Relaxed structures: P63mc AlN(0001)A on F-43m GaN(111)B

4 cells of AlN(0001)A on 4 of GaN(111)B, with [2-1-10] along [10-1]; the film is strained by +2.5% and +2.5% in the plane and −1.6% along its normal. The learned potential PET-MAD placed the film on the substrate, for up to three pairs of terminations. DFT then relaxed up to 6 Å on each side of the interface, with the rest of the substrate held and the rest of the film rigid, and the same atoms of each slab alone.

The interface (36 Al, 36 Ga and 72 N atoms), relaxed in r2SCAN+rVV10:
144
Lattice="6.359 0 0 3.1795 5.5071 0 0 0 57.6" pbc="T T F"
Ga 3.185 0.054 6.774
Ga 1.647 2.717 6.772
Ga 4.724 2.721 6.772
N 6.366 3.666 7.046
N 1.583 0.904 7.076
N 4.784 0.908 7.076
N 3.184 3.679 7.076
Ga 1.58 0.909 9.017
Ga 4.782 0.909 9.017
Ga 3.18 3.682 9.016
Ga 6.361 3.669 9.12
N 3.18 1.833 9.709
N 6.36 1.831 9.689
N 4.768 4.588 9.689
N 7.953 4.588 9.689
Ga 3.179 1.836 11.639
Ga 6.359 1.836 11.639
Ga 4.769 4.589 11.639
Ga 7.949 4.589 11.639
N 0 0 12.288
N 3.179 0 12.288
N 1.59 2.754 12.288
N 4.769 2.754 12.288
Ga 0 0 14.235
Ga 3.179 0 14.235
Ga 1.59 2.754 14.235
Ga 4.769 2.754 14.235
N 1.59 0.918 14.884
N 4.769 0.918 14.884
N 3.179 3.671 14.884
N 6.359 3.671 14.884
Ga 1.59 0.918 16.831
Ga 4.769 0.918 16.831
Ga 3.179 3.671 16.831
Ga 6.359 3.671 16.831
N 3.179 1.836 17.48
N 6.359 1.836 17.48
N 4.769 4.589 17.48
N 7.949 4.589 17.48
Ga 3.179 1.836 19.427
Ga 6.359 1.836 19.427
Ga 4.769 4.589 19.427
Ga 7.949 4.589 19.427
N 0 0 20.076
N 3.179 0 20.076
N 1.59 2.754 20.076
N 4.769 2.754 20.076
Ga 0 0 22.023
Ga 3.179 0 22.023
Ga 1.59 2.754 22.023
Ga 4.769 2.754 22.023
N 1.59 0.918 22.672
N 4.769 0.918 22.672
N 3.179 3.671 22.672
N 6.359 3.671 22.672
Ga 1.59 0.92 24.616
Ga 4.769 0.92 24.622
Ga 3.179 3.674 24.622
Ga 6.359 3.674 24.622
N 3.176 1.836 25.253
N 6.36 1.836 25.254
N 4.768 4.593 25.253
N 7.947 4.591 25.261
Ga 3.171 1.836 27.206
Ga 6.364 1.836 27.206
Ga 4.768 4.601 27.206
Ga 7.947 4.593 27.216
N 4.767 2.757 27.804
N 3.177 0.003 27.859
N 6.357 0.004 27.859
N 7.946 2.757 27.859
Ga 4.766 2.757 29.748
Al 3.177 0.003 29.756
Al 6.355 0.003 29.756
Al 7.946 2.758 29.756
N 3.144 1.821 30.34
N 6.388 1.821 30.34
N 4.766 4.631 30.34
N 7.945 4.593 30.325
Al 3.174 1.838 32.23
Al 6.358 1.838 32.23
Al 4.766 4.596 32.23
Al 7.946 4.593 32.224
N 3.178 0.003 32.798
N 6.354 0.003 32.798
N 4.766 2.758 32.793
N 7.946 2.76 32.798
Al 3.177 0.004 34.69
Al 6.355 0.004 34.69
Al 4.766 2.758 34.688
Al 7.945 2.759 34.69
N 3.176 1.84 35.258
N 6.356 1.84 35.258
N 4.766 4.594 35.258
N 7.945 4.594 35.258
Al 3.176 1.84 37.163
Al 6.356 1.84 37.163
Al 4.766 4.594 37.163
Al 7.945 4.594 37.163
N 3.176 0.004 37.705
N 6.356 0.004 37.705
N 4.766 2.758 37.705
N 7.945 2.758 37.705
Al 3.176 0.004 39.61
Al 6.355 0.004 39.61
Al 4.766 2.758 39.61
Al 7.945 2.758 39.61
N 3.176 1.84 40.152
N 6.356 1.84 40.152
N 4.766 4.594 40.152
N 7.945 4.594 40.152
Al 3.176 1.84 42.057
Al 6.356 1.84 42.057
Al 4.766 4.594 42.057
Al 7.945 4.594 42.057
N 3.176 0.004 42.599
N 6.356 0.004 42.599
N 4.766 2.758 42.599
N 7.945 2.758 42.599
Al 3.176 0.004 44.504
Al 6.355 0.004 44.504
Al 4.766 2.758 44.504
Al 7.945 2.758 44.504
N 3.176 1.84 45.046
N 6.356 1.84 45.046
N 4.766 4.594 45.046
N 7.945 4.594 45.046
Al 6.344 1.844 46.939
Al 3.165 1.855 46.943
Al 4.762 4.595 46.94
Al 7.939 4.595 46.935
N 0.006 0.007 47.446
N 3.156 0.027 47.429
N 7.936 2.749 47.456
N 4.753 2.762 47.659
Al 7.949 2.874 49.323
Al 6.462 5.473 49.301
Al 9.451 5.462 49.303
Al 4.774 2.762 49.643
N 7.952 4.604 49.786
N 4.786 4.732 50
N 3.067 1.771 50.051
N 6.48 1.768 50.056
Al 1.595 0.911 50.866

The slab of F-43m GaN(111)B alone (36 Ga and 36 N atoms), relaxed in r2SCAN+rVV10:
72
Lattice="6.359 0 0 3.1795 5.5071 0 0 0 35.84" pbc="T T F"
Ga 3.185 0.054 6.893
Ga 1.647 2.717 6.891
Ga 4.724 2.721 6.89
N 1.583 0.904 7.194
N 4.784 0.908 7.195
N 3.184 3.679 7.194
N 6.366 3.666 7.165
Ga 1.58 0.909 9.135
Ga 4.782 0.909 9.136
Ga 3.18 3.682 9.135
Ga 6.361 3.669 9.238
N 3.18 1.833 9.828
N 6.36 1.831 9.808
N 4.768 4.588 9.808
N 7.953 4.588 9.808
Ga 3.179 1.836 11.757
Ga 6.359 1.836 11.757
Ga 4.769 4.589 11.757
Ga 7.949 4.589 11.757
N 0 0 12.406
N 3.179 0 12.406
N 1.59 2.754 12.406
N 4.769 2.754 12.406
Ga 0 0 14.353
Ga 3.179 0 14.353
Ga 1.59 2.754 14.353
Ga 4.769 2.754 14.353
N 1.59 0.918 15.002
N 4.769 0.918 15.002
N 3.179 3.671 15.002
N 6.359 3.671 15.002
Ga 1.59 0.918 16.949
Ga 4.769 0.918 16.949
Ga 3.179 3.671 16.949
Ga 6.359 3.671 16.949
N 3.179 1.836 17.599
N 6.359 1.836 17.599
N 4.769 4.589 17.599
N 7.949 4.589 17.599
Ga 3.179 1.836 19.546
Ga 6.359 1.836 19.546
Ga 4.769 4.589 19.546
Ga 7.949 4.589 19.546
N 0 0 20.195
N 3.179 0 20.195
N 1.59 2.754 20.195
N 4.769 2.754 20.195
Ga 0 0 22.142
Ga 3.179 0 22.142
Ga 1.59 2.754 22.142
Ga 4.769 2.754 22.142
N 1.59 0.918 22.791
N 4.769 0.918 22.791
N 3.179 3.671 22.791
N 6.359 3.671 22.791
Ga 1.566 0.932 24.744
Ga 4.792 0.932 24.744
Ga 6.358 3.646 24.744
Ga 3.179 3.673 24.717
N 3.179 1.843 25.322
N 4.763 4.587 25.322
N 7.953 4.587 25.322
N 6.358 1.837 25.545
Ga 3.178 1.722 27.243
Ga 4.867 4.649 27.243
Ga 7.847 4.649 27.243
Ga 6.358 1.838 27.651
N 3.178 0.002 27.918
N 1.693 2.816 28.015
N 4.663 2.816 28.015
N 3.178 5.388 28.015
Ga 3.178 3.674 28.955

The strained slab of P63mc AlN(0001)A alone (36 Al and 36 N atoms), relaxed in r2SCAN+rVV10:
72
Lattice="6.359 0 0 3.1795 5.5071 0 0 0 34.56" pbc="T T F"
Al 0.028 0.024 6.923
Al 3.142 0.026 6.924
Al 1.587 2.72 6.924
N 3.107 1.802 7.12
N 6.425 1.8 7.12
N 7.944 4.594 7.1
N 4.765 4.676 7.12
Al 3.22 1.867 8.966
Al 6.311 1.866 8.968
Al 4.765 4.544 8.968
Al 7.945 4.595 9.087
N 3.182 0.002 9.543
N 6.349 0.002 9.543
N 7.945 2.766 9.542
N 4.766 2.759 9.6
Al 3.171 0.008 11.453
Al 6.36 0.008 11.453
Al 4.766 2.759 11.469
Al 7.945 2.753 11.453
N 3.176 1.841 12.011
N 6.355 1.841 12.011
N 4.766 4.595 12.011
N 7.945 4.595 12.011
Al 3.176 1.841 13.917
Al 6.355 1.841 13.917
Al 4.766 4.595 13.917
Al 7.945 4.595 13.917
N 3.176 0.005 14.458
N 6.355 0.005 14.458
N 4.766 2.759 14.458
N 7.945 2.759 14.458
Al 3.176 0.005 16.364
Al 6.355 0.005 16.364
Al 4.765 2.759 16.364
Al 7.945 2.759 16.364
N 3.176 1.841 16.905
N 6.355 1.841 16.905
N 4.766 4.595 16.905
N 7.945 4.595 16.905
Al 3.176 1.841 18.811
Al 6.355 1.841 18.811
Al 4.766 4.595 18.811
Al 7.945 4.595 18.811
N 3.176 0.005 19.352
N 6.355 0.005 19.352
N 4.766 2.759 19.352
N 7.945 2.759 19.352
Al 3.176 0.005 21.258
Al 6.355 0.005 21.258
Al 4.765 2.759 21.258
Al 7.945 2.759 21.258
N 3.176 1.841 21.799
N 6.355 1.841 21.799
N 4.766 4.595 21.799
N 7.945 4.595 21.799
Al 6.344 1.845 23.692
Al 3.165 1.856 23.697
Al 4.762 4.595 23.694
Al 7.939 4.596 23.688
N 0.006 0.008 24.199
N 3.156 0.028 24.183
N 7.936 2.75 24.209
N 4.753 2.763 24.413
Al 7.949 2.875 26.076
Al 6.462 5.474 26.054
Al 9.45 5.463 26.056
Al 4.774 2.763 26.397
N 7.952 4.605 26.539
N 3.066 1.772 26.804
N 6.48 1.769 26.809
N 4.786 4.733 26.753
Al 1.595 0.912 27.62

The interface (36 Al, 36 Ga and 72 N atoms), relaxed in r2SCAN+rVV10:
144
Lattice="6.359 0 0 3.1795 5.5071 0 0 0 60.48" pbc="T T F"
N 6.359 1.832 7.887
Ga 1.393 1.031 9.198
Ga 4.971 1.031 9.195
Ga 6.362 3.434 9.194
Ga 3.182 3.667 9.473
N 3.183 1.798 9.723
N 4.802 4.602 9.723
N 7.923 4.601 9.721
N 6.363 1.83 10.312
Ga 3.181 1.822 11.836
Ga 4.78 4.591 11.836
Ga 7.94 4.591 11.836
Ga 6.361 1.832 12.116
N 1.634 2.774 12.542
N 4.728 2.773 12.542
N 3.181 5.454 12.542
N 6.36 5.504 12.475
Ga 0 0 14.489
Ga 3.179 0 14.489
Ga 1.59 2.754 14.489
Ga 4.769 2.754 14.489
N 1.59 0.918 15.138
N 4.769 0.918 15.138
N 3.179 3.671 15.138
N 6.359 3.671 15.138
Ga 1.59 0.918 17.085
Ga 4.769 0.918 17.085
Ga 3.179 3.671 17.085
Ga 6.359 3.671 17.085
N 3.179 1.836 17.734
N 6.359 1.836 17.734
N 4.769 4.589 17.734
N 7.949 4.589 17.734
Ga 3.179 1.836 19.681
Ga 6.359 1.836 19.681
Ga 4.769 4.589 19.681
Ga 7.949 4.589 19.681
N 0 0 20.33
N 3.179 0 20.33
N 1.59 2.754 20.33
N 4.769 2.754 20.33
Ga 0 0 22.277
Ga 3.179 0 22.277
Ga 1.59 2.754 22.277
Ga 4.769 2.754 22.277
N 1.59 0.918 22.926
N 4.769 0.918 22.926
N 3.179 3.671 22.926
N 6.359 3.671 22.926
Ga 1.59 0.918 24.873
Ga 4.769 0.918 24.873
Ga 3.179 3.671 24.873
Ga 6.359 3.671 24.873
N 3.179 1.836 25.522
N 6.359 1.836 25.522
N 4.769 4.589 25.522
N 7.949 4.589 25.522
Ga 3.179 1.838 27.478
Ga 6.358 1.838 27.478
Ga 4.769 4.591 27.478
Ga 7.948 4.591 27.478
N 3.178 0.002 28.104
N 6.357 0.002 28.104
N 4.768 2.755 28.104
N 7.947 2.755 28.104
Ga 3.178 0.004 30.065
Ga 6.358 0.004 30.065
Ga 4.768 2.757 30.065
Ga 7.947 2.757 30.065
N 1.588 0.921 30.696
N 4.767 0.921 30.696
N 3.177 3.675 30.696
N 6.357 3.675 30.697
Al 1.586 0.921 32.596
Al 4.766 0.921 32.596
Al 3.176 3.675 32.596
Al 6.356 3.675 32.596
N 3.176 0.004 33.151
N 6.356 0.004 33.151
N 4.766 2.757 33.151
N 7.945 2.757 33.151
Al 3.176 0.004 35.048
Al 6.356 0.004 35.049
Al 4.766 2.758 35.048
Al 7.945 2.758 35.048
N 1.586 0.922 35.606
N 4.766 0.922 35.606
N 3.176 3.675 35.606
N 6.355 3.675 35.606
Al 1.586 0.922 37.504
Al 4.766 0.922 37.504
Al 3.176 3.675 37.504
Al 6.356 3.675 37.504
N 3.176 0.004 38.046
N 6.356 0.004 38.046
N 4.766 2.757 38.046
N 7.946 2.757 38.046
Al 3.176 0.004 39.951
Al 6.356 0.004 39.951
Al 4.766 2.757 39.951
Al 7.946 2.757 39.951
N 1.587 0.921 40.493
N 4.766 0.921 40.493
N 3.176 3.675 40.493
N 6.356 3.675 40.493
Al 1.586 0.922 42.398
Al 4.766 0.922 42.398
Al 3.176 3.675 42.398
Al 6.356 3.675 42.398
N 3.176 0.004 42.94
N 6.356 0.004 42.94
N 4.766 2.757 42.94
N 7.946 2.757 42.94
Al 3.176 0.004 44.845
Al 6.356 0.004 44.845
Al 4.766 2.757 44.845
Al 7.946 2.757 44.845
N 1.587 0.921 45.387
N 4.766 0.921 45.387
N 3.176 3.675 45.387
N 6.356 3.675 45.387
Al 1.586 0.922 47.292
Al 4.766 0.922 47.292
Al 3.176 3.675 47.292
Al 6.356 3.675 47.292
N 3.176 0.004 47.834
N 6.356 0.004 47.834
N 4.766 2.757 47.834
N 7.946 2.757 47.834
Al 3.205 0.021 49.735
Al 6.324 0.02 49.735
Al 4.765 2.722 49.735
Al 7.944 2.756 49.705
N 4.765 0.921 50.238
N 1.586 0.952 50.272
N 3.147 3.658 50.27
N 6.383 3.659 50.272
Al 1.584 0.647 52.12
Al 3.41 3.809 52.118
Al 6.117 3.812 52.119
Al 4.765 0.921 52.198
N 3.196 0.015 52.607
N 6.332 0.014 52.606
N 4.764 2.731 52.605

The slab of F-43m GaN(111)B alone (36 Ga and 36 N atoms), relaxed in r2SCAN+rVV10:
72
Lattice="6.359 0 0 3.1795 5.5071 0 0 0 35.84" pbc="T T F"
N 6.359 1.832 6.532
Ga 1.393 1.031 7.843
Ga 4.971 1.031 7.84
Ga 6.362 3.434 7.838
Ga 3.182 3.667 8.118
N 3.183 1.798 8.367
N 4.802 4.602 8.367
N 7.923 4.601 8.366
N 6.363 1.83 8.957
Ga 3.181 1.822 10.481
Ga 4.78 4.591 10.481
Ga 7.94 4.591 10.48
Ga 6.361 1.832 10.76
N 6.36 5.504 11.119
N 1.634 2.774 11.187
N 4.728 2.773 11.186
N 3.181 5.454 11.187
Ga 0 0 13.134
Ga 3.179 0 13.134
Ga 1.59 2.754 13.134
Ga 4.769 2.754 13.134
N 1.59 0.918 13.783
N 4.769 0.918 13.783
N 3.179 3.671 13.783
N 6.359 3.671 13.783
Ga 1.59 0.918 15.73
Ga 4.769 0.918 15.73
Ga 3.179 3.671 15.73
Ga 6.359 3.671 15.73
N 3.179 1.836 16.379
N 6.359 1.836 16.379
N 4.769 4.589 16.379
N 7.949 4.589 16.379
Ga 3.179 1.836 18.326
Ga 6.359 1.836 18.326
Ga 4.769 4.589 18.326
Ga 7.949 4.589 18.326
N 0 0 18.975
N 3.179 0 18.975
N 1.59 2.754 18.975
N 4.769 2.754 18.975
Ga 0 0 20.922
Ga 3.179 0 20.922
Ga 1.59 2.754 20.922
Ga 4.769 2.754 20.922
N 1.59 0.918 21.571
N 4.769 0.918 21.571
N 3.179 3.671 21.571
N 6.359 3.671 21.571
Ga 1.59 0.918 23.518
Ga 4.769 0.918 23.518
Ga 3.179 3.671 23.518
Ga 6.359 3.671 23.518
N 3.179 1.836 24.167
N 6.359 1.836 24.167
N 4.769 4.589 24.167
N 7.949 4.589 24.167
Ga 3.196 1.845 26.125
Ga 6.343 1.845 26.125
Ga 4.77 4.57 26.125
Ga 7.949 4.588 26.111
N 4.769 2.753 26.72
N 0.024 0.013 26.756
N 3.156 0.013 26.756
N 1.59 2.725 26.756
Ga 4.77 2.752 28.748
Ga 7.949 2.994 28.704
Ga 6.569 5.385 28.704
Ga 9.329 5.385 28.704
N 4.77 0.95 29.278
N 3.209 3.653 29.278
N 6.33 3.654 29.278

The strained slab of P63mc AlN(0001)A alone (36 Al and 36 N atoms), relaxed in r2SCAN+rVV10:
72
Lattice="6.359 0 0 3.1795 5.5071 0 0 0 34.56" pbc="T T F"
N 3.176 1.842 6.669
Al 1.785 1.039 7.72
Al 4.566 1.038 7.72
Al 3.175 3.447 7.72
N 6.356 0.005 8.09
Al 6.355 3.677 8.426
N 4.798 2.778 8.521
N 7.912 2.778 8.522
N 6.355 5.474 8.521
Al 6.355 0.005 10.143
Al 3.175 0.043 10.388
Al 1.618 2.74 10.388
Al 4.733 2.74 10.388
N 1.564 0.91 10.88
N 4.787 0.911 10.88
N 3.176 3.702 10.88
N 6.355 3.677 10.871
Al 1.586 0.923 12.78
Al 4.765 0.923 12.78
Al 3.176 3.677 12.78
Al 6.355 3.677 12.78
N 3.176 0.005 13.322
N 6.355 0.005 13.322
N 4.766 2.759 13.322
N 7.945 2.759 13.322
Al 3.176 0.005 15.227
Al 6.355 0.005 15.227
Al 4.766 2.759 15.227
Al 7.945 2.759 15.227
N 1.586 0.923 15.769
N 4.766 0.923 15.769
N 3.176 3.677 15.769
N 6.355 3.677 15.769
Al 1.586 0.923 17.674
Al 4.765 0.923 17.674
Al 3.176 3.677 17.674
Al 6.355 3.677 17.674
N 3.176 0.005 18.216
N 6.355 0.005 18.216
N 4.766 2.759 18.216
N 7.945 2.759 18.216
Al 3.176 0.005 20.121
Al 6.355 0.005 20.121
Al 4.766 2.759 20.121
Al 7.945 2.759 20.121
N 1.586 0.923 20.663
N 4.766 0.923 20.663
N 3.176 3.677 20.663
N 6.355 3.677 20.663
Al 1.586 0.923 22.568
Al 4.765 0.923 22.568
Al 3.176 3.677 22.568
Al 6.355 3.677 22.568
N 3.176 0.005 23.11
N 6.355 0.005 23.11
N 4.766 2.759 23.11
N 7.945 2.759 23.11
Al 3.205 0.022 25.011
Al 6.324 0.022 25.012
Al 4.764 2.724 25.012
Al 7.944 2.757 24.981
N 4.764 0.922 25.515
N 1.585 0.953 25.548
N 3.147 3.659 25.547
N 6.382 3.66 25.549
Al 1.583 0.648 27.396
Al 3.409 3.811 27.395
Al 6.116 3.813 27.395
Al 4.764 0.922 27.474
N 3.195 0.017 27.883
N 6.332 0.015 27.882
N 4.763 2.732 27.881
